Relaxed crystal structures

Sr8AuN4 (R-3m), relaxed in r2SCAN+rVV10:
{"group": "R-3m", "cell": {"a": 7.669, "c": 21.478}, "sites": [["Sr", "6c", 0, 0, 0.2295], ["Sr", "18h", 0.1666, 0.8334, 0.5634], ["Au", "3a", 0, 0, 0], ["N", "3b", 0, 0, 0.5], ["N", "9d", 0.5, 0, 0.5]]}

Sr8AgN4 (R-3m), relaxed in r2SCAN+rVV10:
{"group": "R-3m", "cell": {"a": 7.678, "c": 21.751}, "sites": [["Sr", "6c", 0, 0, 0.2294], ["Sr", "18h", 0.1663, 0.8337, 0.5623], ["Ag", "3a", 0, 0, 0], ["N", "3b", 0, 0, 0.5], ["N", "9d", 0.5, 0, 0.5]]}

Ba8AuN4 (R-3m), relaxed in r2SCAN+rVV10:
{"group": "R-3m", "cell": {"a": 7.999, "c": 23.108}, "sites": [["Ba", "6c", 0, 0, 0.23], ["Ba", "18h", 0.1664, 0.8336, 0.5649], ["Au", "3a", 0, 0, 0], ["N", "3b", 0, 0, 0.5], ["N", "9d", 0.5, 0, 0.5]]}

Sr8PtN4 (R-3m), relaxed in r2SCAN+rVV10:
{"group": "R-3m", "cell": {"a": 7.644, "c": 21.09}, "sites": [["Sr", "6c", 0, 0, 0.229], ["Sr", "18h", 0.1645, 0.8355, 0.1014], ["Pt", "3a", 0, 0, 0], ["N", "3b", 0, 0, 0.5], ["N", "9d", 0.5, 0, 0.5]]}

Ba8HgN4 (R-3m), relaxed in r2SCAN+rVV10:
{"group": "R-3m", "cell": {"a": 8.008, "c": 23.73}, "sites": [["Ba", "6c", 0, 0, 0.23], ["Ba", "18h", 0.1654, 0.8346, 0.5625], ["Hg", "3a", 0, 0, 0], ["N", "3b", 0, 0, 0.5], ["N", "9d", 0.5, 0, 0.5]]}
